Relaxed point defects in Cd3ZnSe4 (P-43m)

Each is one defect in a periodic cell, named by the atoms that it adds and removes. Nearby atoms may have rearranged, and its site needn't be the most stable one. Unless it was free, the lattice is the bulk crystal's, which may come from another functional.

One interstitial Hg atom (Cd36HgSe48Zn12, charge +2), relaxed in r2SCAN+rVV10:
97
Lattice="5.984 11.968 5.984 5.984 5.984 -11.968 -5.984 11.968 -5.984" pbc="T T T"
Se 1.345 19.446 -16.47
Cd 3 17.965 -14.78
Se 1.397 16.508 -13.353
Se 4.551 25.369 -13.358
Se 4.523 13.354 -13.34
Se 4.599 19.415 -13.349
Zn 0.008 11.985 -11.993
Zn 0.006 17.974 -11.954
Zn 5.971 23.912 -11.977
Zn 5.993 11.978 -11.937
Cd 2.999 14.969 -11.932
Zn 5.986 17.952 -11.937
Cd 2.99 20.939 -11.913
Se 4.558 10.551 -10.557
Se -1.461 16.573 -10.569
Se 1.423 13.372 -10.542
Se 4.562 16.54 -10.536
Se 1.414 19.368 -10.527
Se 4.562 22.528 -10.536
Se 7.356 25.347 -10.521
Cd 0.122 15.118 -9.115
Cd 0.023 9.003 -8.98
Cd 3.023 11.998 -8.969
Cd 8.964 12.01 -8.969
Cd 5.988 14.974 -8.972
Cd 3.002 17.966 -8.962
Cd 8.943 17.967 -8.978
Cd 5.982 20.949 -8.981
Cd 0.009 20.953 -8.961
Cd 2.989 23.95 -8.979
Cd 8.96 23.937 -8.978
Cd 5.952 26.945 -8.965
Cd 5.859 9.139 -8.802
Se 4.552 7.389 -7.395
Se 1.472 10.54 -7.412
Se 7.453 10.584 -7.358
Se 4.591 13.391 -7.401
Se -1.344 13.452 -7.44
Se 1.439 16.534 -7.381
Se 7.394 16.547 -7.409
Se 4.574 19.378 -7.41
Se 10.514 19.418 -7.432
Se 1.421 22.532 -7.404
Se 7.397 22.526 -7.412
Se 4.559 25.362 -7.398
Zn 0.007 5.972 -5.968
Cd 3.023 8.985 -5.953
Hg -3.004 11.943 -5.974
Zn 0.182 11.975 -5.959
Zn 5.994 11.987 -5.963
Cd 3.036 14.961 -5.987
Cd 8.933 14.972 -5.985
Cd -2.987 15.14 -5.972
Zn 0.01 17.967 -5.996
Zn 5.978 17.96 -5.987
Zn 11.787 17.964 -5.996
Cd 3.007 20.964 -6.023
Cd 8.945 20.963 -5.984
Se 1.428 7.411 -4.574
Se 4.587 10.552 -4.555
Se 4.576 16.538 -4.564
Se 1.473 19.356 -4.602
Se 7.388 19.387 -4.573
Se 4.588 22.512 -4.585
Se -1.334 10.49 -4.483
Se 1.463 13.426 -4.529
Se 7.399 13.402 -4.547
Se 10.502 16.532 -4.543
Se -1.389 16.58 -4.522
Cd -0.142 20.785 -3.161
Cd 2.979 23.956 -3.157
Cd -0.024 3.035 -3
Cd 3.008 6.03 -2.978
Cd 3.033 11.973 -2.989
Cd 0.025 14.989 -2.972
Cd 5.979 14.969 -2.984
Cd 3.011 17.945 -2.993
Cd 8.934 17.98 -2.989
Cd 0.129 8.824 -2.816
Se 1.33 22.461 -1.495
Se 1.402 4.609 -1.446
Se 4.57 7.425 -1.402
Se 1.433 10.581 -1.413
Se 4.567 13.401 -1.413
Se 7.395 16.547 -1.418
Se 1.439 16.555 -1.412
Se 4.607 19.365 -1.446
Cd 2.994 8.999 0.004
Zn 5.988 11.978 -0.017
Cd 2.994 14.962 0.001
Cd 8.974 14.976 -0.029
Cd 2.989 20.773 -0.001
Se 1.423 7.427 1.418
Se 4.553 10.585 1.418
Se 1.418 13.404 1.416
Se 7.368 13.443 1.398
Se 4.544 16.557 1.415

One interstitial Hg atom (Cd36HgSe48Zn12), relaxed in r2SCAN+rVV10:
97
Lattice="5.984 11.968 5.984 5.984 5.984 -11.968 -5.984 11.968 -5.984" pbc="T T T"
Se 1.28 19.247 -16.667
Cd 0.005 14.999 -14.962
Cd 2.995 17.978 -14.953
Se 4.566 13.421 -13.383
Se 1.418 16.567 -13.388
Cd 2.998 8.999 -11.967
Zn 0.015 11.999 -11.967
Cd 2.994 15.002 -11.975
Zn -0.016 17.957 -11.951
Cd 2.997 20.981 -11.974
Zn 5.99 23.96 -11.959
Se 1.429 13.426 -10.556
Se 1.422 19.404 -10.575
Se 4.569 10.574 -10.545
Se -1.436 16.545 -10.537
Se 4.595 16.485 -10.504
Se 4.564 22.543 -10.544
Cd 3.008 6.023 -8.989
Cd -0.005 8.982 -8.979
Cd 5.978 9.008 -8.965
Cd -3.008 12.007 -8.961
Cd 2.998 12.007 -8.984
Cd 8.978 11.975 -8.972
Cd 0 14.976 -8.969
Cd 3.057 18.018 -9.04
Cd 5.999 20.978 -8.971
Cd 3.001 23.978 -8.973
Cd 5.992 14.917 -8.919
Se 1.475 16.587 -7.495
Se 4.573 7.422 -7.398
Se 1.429 10.561 -7.418
Se -1.417 13.405 -7.393
Se 4.477 13.458 -7.36
Se 7.403 16.536 -7.397
Se 4.589 19.405 -7.405
Se 1.437 22.557 -7.405
Se 7.417 22.55 -7.402
Se 4.58 25.387 -7.403
Se 7.241 10.726 -7.242
Zn 11.857 17.836 -6.093
Zn 0.136 18.096 -6.129
Cd 2.989 3 -5.99
Zn 0.002 6.015 -5.968
Cd -2.993 9.016 -5.976
Cd 2.996 8.991 -5.983
Zn 0.014 11.974 -5.999
Cd 8.924 14.916 -5.987
Cd -2.985 14.989 -5.985
Zn 5.991 17.967 -5.982
Cd 3.062 21.031 -5.997
Cd 2.928 15.054 -5.946
Zn 5.836 12.113 -5.849
Se -1.259 16.709 -4.726
Se 1.411 7.442 -4.552
Se -1.42 10.584 -4.562
Se 1.391 13.421 -4.56
Se 10.488 16.492 -4.573
Se 1.502 19.433 -4.606
Se 7.409 19.396 -4.57
Se 4.47 10.603 -4.51
Se 7.359 13.449 -4.481
Se 4.563 16.572 -4.545
Se 4.59 22.575 -4.538
Cd 6.018 9.072 -3.053
Cd 0.001 3.015 -2.987
Cd -2.988 6.022 -2.987
Cd 2.981 6.021 -2.983
Cd -0.008 9.016 -2.987
Hg -2.992 15.004 -2.993
Cd -0.006 14.997 -2.986
Cd 2.995 17.994 -2.98
Cd -0.002 20.902 -3.039
Cd 2.925 12.035 -2.929
Cd 5.97 15.047 -2.921
Se 4.608 7.472 -1.505
Se 1.411 22.477 -1.476
Se 1.421 4.588 -1.413
Se 1.466 10.499 -1.388
Se 4.56 13.421 -1.395
Se 1.421 16.561 -1.418
Se 7.429 16.591 -1.394
Se -1.422 19.374 -1.421
Se 4.565 19.402 -1.402
Se -1.276 13.261 -1.276
Zn 0 6.01 0.001
Cd 3.053 8.933 0.01
Zn 5.984 11.984 0.007
Cd 2.995 14.995 0.015
Zn 0.122 11.865 0.119
Se 1.428 7.407 1.428
Se 4.571 10.553 1.421
Se 7.397 13.414 1.423
Se 4.565 16.566 1.434
Se 1.423 19.405 1.423
Se 1.458 13.416 1.458
Cd 2.994 11.958 2.995
Se 4.536 13.407 4.535

One interstitial Hg atom (Cd36HgSe48Zn12, charge +1, atomic moments summing to 0.7 μB), relaxed in r2SCAN+rVV10:
97
Lattice="5.984 11.968 5.984 5.984 5.984 -11.968 -5.984 11.968 -5.984" pbc="T T T"
Se 1.329 19.3 -16.618
Cd -0.004 14.966 -14.961
Cd 2.996 17.875 -14.953
Hg 2.995 20.939 -14.951
Se 4.561 13.404 -13.387
Se 1.405 16.538 -13.376
Zn 0.007 11.985 -11.964
Cd 2.994 14.971 -11.97
Zn -0.007 17.963 -11.956
Cd 3.004 20.963 -11.878
Se 4.546 10.58 -10.56
Se 1.42 13.41 -10.552
Se -1.428 16.545 -10.548
Se 4.568 16.508 -10.519
Se 1.413 19.382 -10.54
Se 4.58 22.545 -10.525
Cd 2.98 6.007 -8.98
Cd -0.008 8.986 -8.977
Cd 5.89 8.998 -8.975
Cd -2.996 11.99 -8.985
Cd 2.978 11.996 -8.975
Cd 8.978 12.067 -8.973
Cd -0.003 14.975 -8.986
Cd 3.023 17.985 -8.991
Cd 5.993 20.957 -8.955
Cd 2.993 23.956 -8.951
Cd 5.988 14.956 -8.939
Se 4.554 7.408 -7.39
Se 1.418 10.56 -7.411
Se -1.409 13.392 -7.41
Se 4.534 13.413 -7.388
Se 1.452 16.542 -7.444
Se 7.404 16.544 -7.4
Se 4.573 19.386 -7.398
Se 1.426 22.53 -7.395
Se 7.408 22.538 -7.403
Se 4.57 25.371 -7.396
Se 7.32 10.651 -7.315
Cd -2.999 14.98 -6.074
Zn 11.862 17.848 -6.088
Zn 0.121 18.059 -6.089
Cd 2.989 3.001 -5.991
Zn 0.002 6.001 -5.975
Cd -2.993 8.984 -5.985
Cd 2.979 8.992 -5.984
Zn 0.009 11.977 -5.99
Cd 2.985 15 -5.967
Cd 8.947 14.957 -5.983
Zn 5.989 17.965 -5.979
Cd 3.024 20.982 -5.985
Cd 8.962 20.955 -5.986
Zn 5.875 12.076 -5.857
Se 1.413 7.427 -4.562
Se -1.408 10.554 -4.574
Se 1.426 13.396 -4.571
Se 4.571 16.547 -4.557
Se 10.514 16.518 -4.556
Se -1.335 16.632 -4.645
Se 1.463 19.401 -4.568
Se 7.4 19.389 -4.565
Se 4.575 22.542 -4.556
Se 4.521 10.558 -4.529
Se 7.398 13.418 -4.518
Cd -2.992 6.001 -2.99
Cd 2.989 6.01 -3.004
Cd -0.004 8.985 -2.985
Cd 5.999 9.015 -2.997
Cd 2.976 12.001 -2.958
Cd 0.089 14.978 -2.98
Cd 5.98 14.999 -2.958
Cd 3.015 17.973 -2.989
Cd 0.002 20.941 -3.018
Se 1.428 22.502 -1.451
Se 1.405 4.595 -1.436
Se 4.577 7.428 -1.449
Se 1.448 10.524 -1.414
Se 4.568 13.402 -1.408
Se 1.44 16.561 -1.404
Se 7.41 16.559 -1.408
Se -1.406 19.396 -1.405
Se 4.571 19.388 -1.412
Se -1.32 13.308 -1.32
Zn -0.002 6.006 -0.001
Cd 3.029 8.972 0.006
Zn 5.988 11.981 0.006
Cd 3.01 14.973 0.01
Zn 0.007 17.97 0.009
Zn 0.118 11.863 0.119
Se 1.411 7.431 1.412
Se 4.568 10.56 1.423
Se 1.444 13.412 1.446
Se 7.402 13.404 1.418
Se 4.563 16.554 1.425
Se 1.423 19.39 1.423
Cd 2.996 11.967 2.997
Cd 5.98 14.97 2.978
Se 4.547 13.41 4.548
